Relaxed point defects in GePt3Cu4Be16 (P-43m)

Each is one defect in a periodic cell, named by the atoms that it adds and removes. Nearby atoms may have rearranged, and its site needn't be the most stable one. Unless it was free, the lattice is the bulk crystal's, which may come from another functional.

One interstitial H atom (Be32Cu8Ge2HPt6), relaxed in r2SCAN with the lattice free:
49
Lattice="6.1189 6.1189 -0.0082 6.1138 -0.0031 6.1119 0.0031 -6.1138 -6.1119" pbc="T T T"
Cu 1.474 -4.629 -4.66
Cu 4.747 -1.355 -4.687
H 3.503 -2.6 -4.605
Be 6.93 -0.781 -3.776
Be 5.322 0.827 -3.776
Be 3.823 -3.881 -3.736
Be 2.222 -2.28 -3.736
Pt 6.101 -3.042 -3.084
Be 5.316 -0.787 -2.376
Be 6.915 0.812 -2.369
Be 2.293 -3.81 -2.279
Be 3.807 -2.295 -2.295
Cu 4.626 -4.62 -1.497
Cu 1.482 -1.476 -1.497
Cu 7.591 -1.466 -1.512
Cu 4.637 1.488 -1.512
Be 6.902 -3.751 -0.83
Be 5.313 -2.341 -0.814
Be 3.762 -0.79 -0.814
Be 9.88 -0.768 -0.837
Be 2.352 0.8 -0.83
Be 8.463 0.812 -0.814
Be 6.915 2.36 -0.814
Be 5.335 3.777 -0.837
Pt 3.053 -3.05 -0.009
Ge 6.111 0.008 -0.027
Be 5.31 -3.75 0.777
Be 6.891 -2.336 0.773
Be 2.352 -0.793 0.777
Be 8.445 -0.763 0.777
Be 3.767 0.789 0.773
Be 9.876 0.813 0.775
Be 5.34 2.342 0.777
Be 6.916 3.774 0.775
Cu 4.626 -1.476 1.466
Cu 7.602 1.499 1.469
Be 6.898 -0.772 2.317
Be 5.331 0.795 2.317
Be 9.926 2.316 2.273
Be 8.419 3.824 2.273
Pt 6.114 -3.053 3.037
Pt 3.05 0.011 3.037
Pt 9.175 -0.005 3.028
Be 5.315 -0.788 3.732
Be 6.912 0.81 3.732
Be 8.415 2.312 3.781
Be 9.928 3.825 3.778
Pt 9.162 3.059 6.038
Ge 6.133 0.031 6.058
